Relaxed structures from a DFT study of interstitial H near the interface of amorphous Al2O3 on amorphous In3GaZn2O8

They can include metastable forms and reference structures, such as a clean host or a free molecule. Learned potentials proposed many of the starting structures, and made any amorphous part.

A periodic cell (Al52Ga10HIn30O158Zn20, charge +1), relaxed in r2SCAN:
271
Lattice="11 0 0 0 11 0 0 0 26.1985" pbc="T T T"
O 0.333 10.065 0.216
O 7.54 9.473 0.254
In 8.246 3.515 0.4
In 2.561 3.753 0.639
O 5.549 7.161 0.625
Zn 6.917 0.231 0.804
Zn 3.591 0.341 0.771
O 9.23 5.181 1.017
Ga 5.737 5.273 1.046
In 3.475 7.456 1.102
In 9.395 9.106 1.086
O 5.98 3.196 1.151
O 1.322 7.73 1.166
O 3.859 5.221 1.419
In 0.093 6.031 1.422
Zn 0.055 2.445 1.62
O 9.191 2.243 1.72
O 3.275 9.675 1.737
O 3.296 2.042 1.912
Zn 1.341 9.707 1.961
O 1.045 3.997 2.279
O 5.847 0.113 2.438
O 9.443 7.498 2.43
O 0.868 0.807 2.552
O 8.861 10.516 2.588
Zn 8.461 5.731 2.715
In 5.336 2.127 2.789
O 6.528 5.634 2.762
O 3.947 7.267 3.171
Zn 4.127 5.191 3.416
Ga 10.344 0.116 3.487
Ga 2.339 1.552 3.467
Zn 8.878 2.742 3.54
O 0.571 6.528 3.637
O 0.252 9.456 3.648
In 4.295 9.465 3.561
O 7.168 1.98 3.932
O 9.445 4.518 4.027
Ga 10.195 7.752 4.138
In 7.276 10.707 4.139
O 4.702 3.524 4.209
O 6.16 8.933 4.218
O 3.526 0.364 4.276
In 0.647 4.454 4.327
Zn 2.318 7.135 4.285
O 10.046 1.499 4.616
In 6.421 6.896 4.566
O 2.661 5.304 4.833
O 1.765 2.584 4.888
O 8.543 7.143 5.044
O 2.966 8.716 5.234
Zn 1.199 9.499 5.381
In 6.318 2.878 5.621
O 8.804 10.167 5.63
O 6.849 4.992 5.677
O 10.849 8.123 5.925
Zn 4.294 0.496 6.035
O 6.331 0.511 5.957
In 8.955 5.02 6.066
In 3.149 3.881 6.17
O 0.103 4.85 6.333
O 5.223 6.97 6.311
In 9.164 1.055 6.478
Zn 1.186 1.587 6.519
O 4.508 2.366 6.604
O 8.145 2.958 6.748
In 8.872 8.421 6.877
O 1.268 10.659 6.876
Zn 0.391 6.585 7.069
In 3.899 8.262 7.126
Zn 5.877 5.473 7.315
O 10.639 1.9 7.571
O 4.338 10.303 7.618
O 2.112 2.86 7.735
O 9.356 6.448 7.684
O 1.797 7.78 7.889
In 6.447 10.784 7.948
O 4.184 4.707 8.064
O 7.201 8.816 8.101
Ga 0.945 9.498 8.232
O 8.352 0.59 8.41
In 3.988 2.535 8.676
In 7.779 2.78 8.848
O 10.183 9.203 8.808
O 5.944 1.703 8.872
O 6.836 4.803 8.915
In 0.372 3.056 9.078
Zn 8.626 5.607 9.274
O 4.419 8.062 9.252
O 9.44 3.846 9.713
Zn 2.26 7.515 9.816
O 1.802 9.671 9.877
In 3.941 10.086 9.852
O 3.28 1.05 9.957
In 4.827 5.194 10.021
In 6.56 8.206 9.992
In 9.314 0.099 10.167
Ga 10.13 8.086 10.345
O 10.887 1.391 10.446
O 1.794 3.856 10.364
O 8.491 7.215 10.43
O 6.029 10.279 10.431
O 0.503 6.947 10.633
Zn 1.547 0.506 10.675
O 4.621 3.225 10.722
Zn 5.94 1.542 10.84
O 7.924 1.651 10.921
O 3.186 6.324 11.02
O 6.006 6.459 11.138
Ga 2.936 2.958 11.534
O 9.835 9.536 11.534
In 9.252 2.94 11.848
In 1.366 5.411 11.875
O 3.763 9.516 12.03
Zn 7.866 6.398 12.168
In 4.482 7.402 12.307
O 2.269 1.404 12.351
O 10.879 3.973 12.425
O 7.965 4.528 12.576
Zn 5.612 10.219 12.641
H 4.144 1.189 12.721
O 5.133 1.199 12.738
O 6.293 8.431 12.688
O 2.91 4.236 12.844
O 10.079 1.397 13.299
Ga 9.93 8.966 13.305
O 8.732 7.553 13.519
Ga 0.902 1.455 13.595
In 2.476 9.403 13.654
O 0.624 8.376 13.753
O 0.837 5.682 14.019
O 3.403 7.475 14.011
O 5.67 3.856 14.214
Al 7.532 4.194 14.25
Al 10.955 4.198 14.157
Ga 5.895 2.032 14.287
O 7.7 2.363 14.377
Zn 3.845 4.503 14.402
O 1.391 10.957 14.539
In 7.151 8.503 14.596
O 6.333 10.489 14.582
O 0.97 2.886 14.739
O 9.41 9.919 14.825
O 9.42 4.448 15.009
Al 0.722 7.09 14.978
In 9.171 1.065 15.197
O 7.27 5.679 15.328
O 3.076 9.363 15.715
O 5.217 1.543 15.949
O 4.053 5.761 15.926
Al 8.965 5.935 15.932
O 10.183 7.243 15.887
Al 3.643 7.617 15.868
O 5.624 7.675 15.929
O 1.917 6.876 16.221
Al 6.138 0.026 16.253
O 3.011 3.526 16.286
Al 9.758 8.959 16.326
Al 1.842 10.519 16.261
Al 5.776 5.847 16.392
Al 1.23 2.639 16.512
O 8.058 8.501 16.622
O 10.392 2.056 16.675
Al 2.359 5.187 16.707
O 7.809 0.4 16.751
O 2.066 1.138 16.872
O 0.294 9.72 16.918
Al 4.526 2.866 16.98
O 0.636 4.318 17.02
O 5.741 4.164 17.207
Al 9.773 3.568 17.394
O 5.486 9.835 17.368
O 8.876 5.145 17.512
Al 6.524 8.269 17.492
O 8.035 2.867 17.813
O 3.854 7.746 17.864
O 6.616 6.407 17.955
Al 7.263 4.439 18.113
O 2.589 10.253 18.204
Al 7.896 1.21 18.327
Al 4.085 9.403 18.348
O 4.19 2.037 18.469
O 2.536 5.302 18.456
Al 2.526 1.129 18.72
Al 0.829 9.624 18.665
O 1.414 2.581 18.786
Al 2.701 6.965 18.954
Al 1.095 4.377 19.099
O 6.45 0.603 19.158
O 10.183 3.496 19.183
O 1.316 8.004 19.153
O 6.803 8.555 19.243
O 9.316 0.877 19.342
O 10.138 9.102 19.255
O 0.021 5.76 19.444
O 0.786 0.218 19.545
Al 10.869 1.854 19.531
Al 7.194 6.821 19.69
O 7.486 4.752 19.863
Al 10.648 7.448 19.904
Al 5.059 1.557 19.977
Al 9.416 5.049 19.961
O 8.906 6.823 20.028
O 4.512 9.378 20.137
Al 6.358 10.008 20.294
Al 9.456 10.354 20.258
O 3.328 0.893 20.409
O 3.409 6.797 20.555
O 1.817 4.321 20.902
O 5.909 6.409 20.865
O 5.896 2.853 20.965
O 7.951 10.226 21.071
O 0.419 1.913 21.267
Al 6.11 4.655 21.321
Al 4.805 7.782 21.303
O 5.548 0.385 21.388
Al 0.936 0.2 21.459
O 2.054 9.83 21.543
Al 3.77 10.493 21.488
O 9.814 4.648 21.639
Al 2.918 5.51 21.648
O 0.128 7.442 21.62
O 10.393 10.412 21.73
O 6.145 8.805 21.968
Al 1.346 3.104 22.092
O 4.339 4.588 22.207
Al 6.484 1.697 22.303
Al 1.674 8.166 22.393
Al 0.085 5.77 22.532
O 3.6 8.288 22.586
O 8.147 2.291 22.69
Al 7.533 9.585 22.662
O 7.157 4.861 22.827
O 1.862 6.315 22.809
O 2.737 2.418 23.005
Al 8.789 4.086 22.974
O 0.616 4.056 23.336
O 3.954 10.92 23.299
O 0.988 0.422 23.43
Al 10.427 10.008 23.431
Al 4.116 3.408 23.514
O 8.953 8.908 23.479
O 7.006 0.09 23.575
O 5.561 2.394 23.688
O 9.801 5.896 23.783
Al 2.621 0.864 23.881
O 0.714 8.809 23.866
O 4.969 6.435 24.084
Al 6.519 5.763 24.235
Al 4.106 7.904 24.215
Al 8.508 1.491 24.262
Al 9.215 7.385 24.428
Al 5.383 10.8 24.353
O 9.807 0.322 24.576
O 9.313 3.361 24.603
O 7.518 7.116 24.846
O 5.348 9.096 24.823
Al 0.041 3.858 24.966
O 3.984 3.392 25.298
Al 0.502 0.608 25.372
O 2.78 8.041 25.352
O 2.32 0.618 25.559
Al 5.662 2.589 25.592
O 6.567 4.603 25.574
Al 0.987 8.406 25.629
O 7.434 1.782 25.66
O 5.161 0.763 25.834
O 10.231 7.765 25.816
Al 6.514 8.211 25.83
O 0.434 2.337 25.862
O 0.996 4.957 25.971

A periodic cell (Al52Ga10HIn30O158Zn20, charge -1), relaxed in r2SCAN:
271
Lattice="11 0 0 0 11 0 0 0 26.1985" pbc="T T T"
O 7.563 9.466 0.246
O 0.362 10.064 0.207
In 8.261 3.515 0.396
In 2.571 3.736 0.641
O 5.563 7.159 0.634
Zn 6.976 0.231 0.831
Zn 3.631 0.328 0.786
O 9.244 5.176 1.02
O 5.991 3.188 1.148
Ga 5.744 5.264 1.051
In 3.489 7.452 1.116
In 9.415 9.103 1.091
O 1.338 7.725 1.161
O 3.865 5.213 1.416
In 0.106 6.027 1.43
Zn 0.055 2.423 1.633
O 9.187 2.241 1.726
O 3.287 9.669 1.753
O 3.298 2.033 1.909
Zn 1.352 9.722 1.959
O 1.051 3.976 2.275
O 5.857 0.108 2.423
O 9.452 7.482 2.409
O 0.869 0.798 2.573
O 8.847 10.525 2.566
Zn 8.461 5.723 2.723
In 5.346 2.111 2.783
O 6.533 5.625 2.756
O 3.941 7.249 3.182
Zn 4.124 5.17 3.426
Ga 10.322 0.102 3.502
Ga 2.349 1.558 3.478
Zn 8.863 2.721 3.552
O 0.579 6.51 3.62
O 0.228 9.439 3.604
In 4.277 9.455 3.597
O 7.159 1.958 3.958
O 9.436 4.501 4.025
Ga 10.184 7.722 4.128
O 4.712 3.503 4.175
O 6.158 8.922 4.19
In 7.254 10.705 4.171
O 3.547 0.379 4.28
In 0.646 4.436 4.317
Zn 2.325 7.114 4.326
O 10.029 1.489 4.621
In 6.406 6.889 4.579
O 2.664 5.278 4.833
O 1.762 2.588 4.89
O 8.529 7.13 5.008
O 2.954 8.726 5.233
Zn 1.178 9.483 5.33
In 6.27 2.891 5.625
O 8.808 10.164 5.6
O 6.818 5.007 5.682
O 10.842 8.096 5.883
O 6.296 0.489 5.997
Zn 4.269 0.541 6.07
In 8.94 4.973 6.069
In 3.073 3.928 6.275
O 0.12 4.832 6.31
O 5.148 6.977 6.279
In 9.128 1.042 6.5
Zn 1.132 1.588 6.494
O 4.475 2.418 6.631
O 8.087 2.954 6.741
O 1.141 10.664 6.798
In 8.857 8.407 6.876
Zn 0.371 6.564 7.062
In 3.883 8.291 7.176
Zn 5.804 5.497 7.313
O 10.586 2.02 7.489
O 9.336 6.401 7.633
O 4.231 10.368 7.657
O 2.089 2.781 7.766
O 1.79 7.729 7.832
O 7.153 8.76 8.047
In 6.387 10.756 8.023
O 4.096 4.753 8.075
Ga 0.911 9.44 8.123
O 8.302 0.605 8.412
In 3.923 2.526 8.747
O 10.173 9.08 8.662
In 7.682 2.794 8.846
O 5.849 1.697 8.937
O 6.757 4.813 8.89
In 0.332 3.028 9.104
Zn 8.562 5.589 9.227
O 4.371 8.087 9.262
O 9.385 3.859 9.666
O 1.83 9.658 9.707
Zn 2.227 7.585 9.827
In 3.905 10.177 9.935
In 4.753 5.27 10.048
In 6.545 8.226 10.021
O 6.025 10.281 10.209
In 9.148 0.193 10.252
O 3.055 1.15 10.263
Ga 10.049 8.083 10.268
O 10.799 1.41 10.393
O 1.768 3.837 10.364
O 8.446 7.152 10.366
O 4.574 3.296 10.679
O 0.478 7.033 10.662
Zn 1.286 0.244 10.777
O 7.857 1.793 10.888
Zn 5.885 1.687 10.963
O 3.152 6.396 11.052
O 5.969 6.503 11.171
O 9.454 9.493 11.369
Ga 2.909 2.822 11.507
In 9.202 3.065 11.821
In 1.406 5.415 11.862
O 3.732 9.568 12.031
Zn 7.986 6.486 12.204
In 4.484 7.509 12.33
H 1.948 1.748 12.411
O 10.776 4.193 12.371
O 0.699 10.48 12.456
O 7.92 4.611 12.593
O 6.275 8.608 12.626
O 5.207 1.265 12.708
O 2.918 4.163 12.778
Zn 5.475 10.367 12.818
Ga 10.184 9.253 13.14
O 9.917 1.545 13.266
O 8.854 7.737 13.427
Ga 0.736 1.196 13.478
In 2.343 9.488 13.64
O 0.619 8.321 13.895
O 3.386 7.549 14.014
Al 10.97 4.175 14.105
O 0.99 5.584 14.136
Ga 5.833 2.095 14.2
O 5.645 3.944 14.227
Al 7.491 4.242 14.259
Zn 3.806 4.53 14.348
O 7.637 2.452 14.467
In 7.264 8.588 14.502
O 0.915 2.787 14.591
O 6.383 10.498 14.635
O 1.604 0.153 14.716
O 9.529 10.033 14.764
O 9.47 4.471 15.01
Al 0.747 7.025 15.036
In 9.102 1.134 15.188
O 7.317 5.711 15.345
Al 3.66 7.656 15.848
O 3.113 9.385 15.771
O 5.223 1.582 15.926
O 4.072 5.793 15.905
O 10.204 7.226 15.93
O 5.675 7.713 15.903
Al 9.007 5.922 15.951
O 3.032 3.53 16.201
Al 9.84 8.995 16.218
Al 6.147 0.081 16.26
Al 1.229 2.608 16.322
O 1.942 6.882 16.296
Al 5.798 5.894 16.366
Al 1.932 10.574 16.354
O 10.398 2.057 16.637
O 8.123 8.594 16.565
Al 2.401 5.179 16.694
O 7.814 0.434 16.776
Al 4.548 2.896 16.947
O 0.338 9.746 16.939
O 2.046 1.218 17.011
O 0.699 4.235 17.05
O 5.755 4.208 17.205
Al 9.815 3.55 17.401
Al 6.593 8.324 17.434
O 5.518 9.877 17.384
O 8.924 5.136 17.534
O 8.054 2.881 17.831
O 6.68 6.443 17.93
O 3.905 7.751 17.885
Al 7.286 4.459 18.095
O 2.62 10.294 18.249
Al 7.931 1.228 18.341
Al 4.111 9.415 18.329
O 4.234 2.098 18.476
O 2.583 5.286 18.457
Al 0.847 9.639 18.681
Al 2.565 1.205 18.772
Al 2.727 6.964 18.932
O 1.471 2.599 19.036
Al 1.135 4.371 19.095
O 6.485 0.628 19.18
O 10.197 3.487 19.196
O 1.352 8.015 19.162
O 6.852 8.588 19.216
O 10.175 9.103 19.295
O 9.338 0.896 19.377
O 0.052 5.758 19.421
O 0.781 0.208 19.621
Al 10.898 1.87 19.608
Al 7.228 6.854 19.657
O 7.501 4.764 19.855
Al 9.443 5.05 19.94
Al 10.685 7.446 19.895
Al 5.101 1.585 19.971
O 8.937 6.824 20.027
O 4.55 9.396 20.141
Al 6.397 10.03 20.273
Al 9.502 10.367 20.274
O 3.39 0.918 20.425
O 3.424 6.812 20.556
O 5.939 6.435 20.841
O 5.925 2.876 20.974
O 1.805 4.388 20.964
O 7.984 10.228 21.074
Al 6.153 4.682 21.296
Al 4.828 7.805 21.279
O 5.593 0.4 21.404
O 0.395 1.904 21.368
Al 0.942 0.195 21.506
Al 3.813 10.515 21.491
O 9.841 4.652 21.631
O 0.178 7.426 21.613
O 2.094 9.853 21.581
Al 2.947 5.544 21.675
O 10.406 10.399 21.776
O 6.171 8.807 21.976
Al 1.367 3.118 22.103
O 4.368 4.606 22.211
Al 6.508 1.721 22.298
Al 1.706 8.171 22.399
Al 0.13 5.762 22.525
O 3.636 8.285 22.589
O 8.171 2.297 22.697
Al 7.558 9.587 22.656
O 7.186 4.874 22.821
O 1.901 6.337 22.858
O 2.763 2.42 23.009
Al 8.822 4.1 22.973
O 3.991 10.928 23.311
O 0.642 4.062 23.358
O 1.02 0.409 23.479
Al 4.142 3.417 23.509
O 8.963 8.896 23.493
Al 10.435 9.99 23.466
O 7.049 0.088 23.593
O 5.588 2.403 23.691
O 9.826 5.895 23.772
Al 2.659 0.869 23.899
O 0.731 8.798 23.872
O 4.987 6.427 24.111
Al 6.537 5.755 24.236
Al 4.129 7.901 24.218
Al 8.513 1.47 24.259
Al 9.233 7.373 24.433
Al 5.421 10.794 24.36
O 9.823 0.318 24.591
O 9.33 3.371 24.608
O 5.375 9.09 24.825
O 7.539 7.099 24.86
Al 0.055 3.859 24.979
O 4.001 3.389 25.295
Al 0.534 0.61 25.37
O 2.809 8.054 25.36
O 2.357 0.64 25.581
Al 5.679 2.582 25.594
O 6.582 4.596 25.575
Al 1.01 8.399 25.632
O 7.456 1.778 25.665
O 5.187 0.76 25.834
O 10.249 7.765 25.816
Al 6.534 8.202 25.837
O 0.447 2.336 25.872
O 1.012 4.957 25.981

A periodic cell (Al52Ga10HIn30O158Zn20, charge -1), relaxed in r2SCAN:
271
Lattice="11 0 0 0 11 0 0 0 26.1985" pbc="T T T"
O 7.561 9.48 0.228
O 0.343 10.067 0.198
In 8.246 3.526 0.394
In 2.565 3.741 0.646
O 5.555 7.17 0.622
Zn 6.977 0.245 0.817
Zn 3.615 0.331 0.767
O 9.233 5.178 1.022
Ga 5.743 5.277 1.048
O 5.985 3.189 1.142
In 3.475 7.451 1.1
O 1.325 7.735 1.148
In 9.414 9.106 1.063
O 3.865 5.217 1.413
In 0.097 6.032 1.409
Zn 0.05 2.404 1.627
O 9.181 2.232 1.695
O 3.283 9.67 1.73
O 3.3 2.026 1.903
Zn 1.348 9.72 1.955
O 1.049 3.959 2.26
O 5.866 0.102 2.413
O 9.471 7.486 2.378
O 0.874 0.78 2.562
O 8.858 10.513 2.551
O 6.539 5.636 2.747
Zn 8.475 5.725 2.739
In 5.341 2.109 2.78
O 3.935 7.257 3.161
Zn 4.137 5.183 3.426
Ga 10.323 0.078 3.509
Ga 2.352 1.535 3.47
Zn 8.867 2.721 3.523
O 0.582 6.495 3.591
O 0.254 9.434 3.621
In 4.285 9.444 3.567
O 7.16 1.962 3.93
O 9.45 4.489 4.022
Ga 10.208 7.724 4.097
In 7.273 10.7 4.146
O 4.725 3.514 4.182
O 6.155 8.924 4.212
O 3.572 0.368 4.262
In 0.655 4.42 4.306
Zn 2.315 7.105 4.295
O 10.03 1.497 4.58
In 6.434 6.885 4.576
O 2.664 5.268 4.816
O 1.78 2.566 4.883
O 8.554 7.137 4.962
O 2.93 8.72 5.203
Zn 1.169 9.495 5.387
O 8.872 10.172 5.545
In 6.301 2.885 5.616
O 6.875 5.002 5.667
O 10.86 8.087 5.869
Zn 4.336 0.483 6.04
O 6.369 0.493 5.986
In 8.982 4.933 6.092
In 3.104 3.889 6.23
O 5.103 6.878 6.215
O 0.145 4.862 6.289
In 9.159 1.048 6.476
Zn 1.185 1.574 6.527
O 4.502 2.362 6.595
O 8.092 2.941 6.741
In 8.902 8.405 6.809
O 1.151 10.654 6.883
Zn 0.382 6.574 7.069
In 3.876 8.237 7.093
O 10.592 2.159 7.345
Zn 5.858 5.472 7.297
O 9.354 6.43 7.619
O 4.334 10.266 7.58
O 2.123 2.796 7.771
O 1.776 7.752 7.857
O 7.145 8.706 7.867
O 4.149 4.689 8.037
In 6.468 10.749 7.999
Ga 0.921 9.468 8.246
O 8.389 0.549 8.402
In 4.008 2.481 8.688
O 10.168 9.11 8.767
O 5.985 1.724 8.928
In 7.816 2.811 8.873
O 6.799 4.854 8.896
In 0.315 3.019 9.068
Zn 8.636 5.619 9.245
O 4.389 7.957 9.168
O 9.461 3.916 9.57
Zn 2.206 7.484 9.814
In 6.548 8.061 9.767
O 1.854 9.568 9.85
O 3.349 0.965 9.941
In 4.008 10.016 9.859
In 4.718 5.217 10.002
O 10.977 1.174 10.072
In 9.263 0.134 10.246
O 6.137 10.102 10.152
Ga 10.091 8.077 10.345
O 1.699 3.817 10.399
O 8.453 7.206 10.407
Zn 1.59 0.407 10.6
O 0.441 6.907 10.623
O 4.527 3.254 10.715
Zn 5.942 1.655 10.888
O 8.012 1.761 10.88
O 3.12 6.321 11.043
O 5.944 6.475 11.077
O 9.825 9.525 11.539
Ga 2.876 2.898 11.563
In 1.24 5.343 11.855
O 3.816 9.499 12.015
O 2.041 1.382 12.214
Zn 7.767 6.509 12.191
In 4.472 7.417 12.288
In 8.94 2.872 12.352
O 5.694 1.1 12.64
O 10.655 3.969 12.555
O 7.757 4.671 12.706
O 6.3 8.388 12.73
Zn 5.702 10.228 12.738
O 2.799 4.215 12.835
O 10.076 1.207 13.29
Ga 9.947 9.005 13.336
O 8.769 7.569 13.543
Ga 0.877 1.433 13.601
In 2.528 9.441 13.655
O 0.652 8.41 13.769
O 0.846 5.703 14.005
O 3.428 7.502 14.025
H 3.496 1.8 14.107
Ga 5.037 1.937 14.132
O 7.941 2.552 14.318
O 5.475 3.758 14.294
Al 7.192 4.148 14.281
Al 10.97 4.228 14.257
Zn 3.682 4.496 14.424
In 7.172 8.452 14.634
O 1.421 10.958 14.555
O 6.313 10.331 14.702
O 0.968 2.867 14.757
O 9.413 9.924 14.873
Al 0.74 7.106 14.98
In 9.16 1.107 15.231
O 9.686 4.474 15.437
O 7.278 5.574 15.444
O 3.1 9.37 15.745
O 4.053 5.764 15.944
O 10.219 7.264 15.918
Al 3.656 7.623 15.872
O 5.333 1.563 16.01
O 5.641 7.647 15.98
Al 8.968 5.98 16.067
O 1.932 6.876 16.232
Al 6.19 0.046 16.272
O 3.041 3.526 16.321
Al 1.862 10.528 16.261
Al 9.78 8.968 16.353
Al 1.275 2.634 16.533
Al 5.756 5.846 16.474
O 10.449 2.05 16.73
O 8.103 8.409 16.672
O 7.871 0.378 16.79
Al 2.405 5.198 16.756
O 2.109 1.135 16.892
O 0.324 9.733 16.935
Al 4.576 2.853 16.988
O 0.741 4.325 17.089
Al 9.816 3.663 17.254
O 5.722 4.188 17.303
O 5.533 9.849 17.418
Al 6.543 8.275 17.523
O 8.891 5.236 17.694
O 8.061 2.91 17.757
O 3.866 7.761 17.887
O 6.599 6.426 18.019
Al 7.275 4.449 18.153
O 2.615 10.267 18.247
Al 7.931 1.265 18.319
Al 4.11 9.418 18.35
O 4.21 2.043 18.49
O 2.587 5.325 18.502
Al 2.561 1.141 18.73
Al 0.852 9.643 18.672
O 1.462 2.584 18.819
Al 2.715 6.99 18.979
O 10.222 3.526 19.125
Al 1.108 4.388 19.071
O 6.49 0.653 19.173
O 1.334 8.032 19.182
O 6.835 8.575 19.275
O 10.148 9.122 19.256
O 9.325 0.918 19.359
O 0.062 5.795 19.446
O 0.784 0.23 19.548
Al 10.883 1.888 19.49
Al 7.213 6.842 19.722
O 7.48 4.749 19.905
Al 9.44 5.065 19.88
Al 10.658 7.47 19.91
Al 5.078 1.578 19.986
O 8.923 6.839 20.054
O 4.538 9.395 20.151
Al 6.384 10.045 20.285
Al 9.475 10.388 20.251
O 3.34 0.912 20.435
O 3.426 6.827 20.58
O 1.825 4.344 20.911
O 5.928 6.432 20.898
O 5.898 2.868 20.986
O 7.972 10.249 21.075
O 0.422 1.931 21.255
Al 6.136 4.67 21.321
Al 4.826 7.809 21.315
Al 0.949 0.223 21.438
O 5.569 0.399 21.392
O 2.066 9.85 21.547
Al 3.785 10.506 21.491
O 9.832 4.66 21.591
O 0.139 7.467 21.626
Al 2.932 5.524 21.651
O 10.41 10.429 21.727
O 6.16 8.823 21.998
Al 1.35 3.117 22.08
O 4.351 4.604 22.216
Al 6.502 1.712 22.306
Al 1.689 8.181 22.389
Al 0.092 5.776 22.492
O 3.613 8.312 22.596
O 8.164 2.31 22.684
Al 7.552 9.607 22.66
O 7.173 4.871 22.835
O 1.868 6.328 22.809
O 2.742 2.434 23.007
Al 8.822 4.124 22.953
O 0.612 4.061 23.328
O 3.972 10.937 23.3
O 0.999 0.44 23.431
Al 10.446 10.025 23.423
Al 4.126 3.417 23.511
O 8.972 8.922 23.472
O 7.021 0.106 23.575
O 5.573 2.405 23.691
O 9.787 5.899 23.738
Al 2.635 0.876 23.877
O 0.735 8.83 23.86
O 4.981 6.448 24.089
Al 6.529 5.771 24.234
Al 4.119 7.917 24.219
Al 8.533 1.522 24.256
Al 9.223 7.391 24.402
Al 5.402 10.808 24.352
O 9.819 0.337 24.568
O 9.327 3.373 24.596
O 7.529 7.126 24.839
O 5.355 9.108 24.831
Al 0.057 3.851 24.963
O 3.989 3.393 25.296
O 2.791 8.044 25.348
Al 0.519 0.611 25.36
O 2.338 0.619 25.555
O 7.447 1.791 25.649
Al 5.667 2.584 25.592
O 6.573 4.619 25.578
Al 0.999 8.41 25.617
O 5.176 0.769 25.83
O 10.247 7.761 25.784
Al 6.524 8.219 25.829
O 0.448 2.334 25.86
O 1.005 4.957 25.963
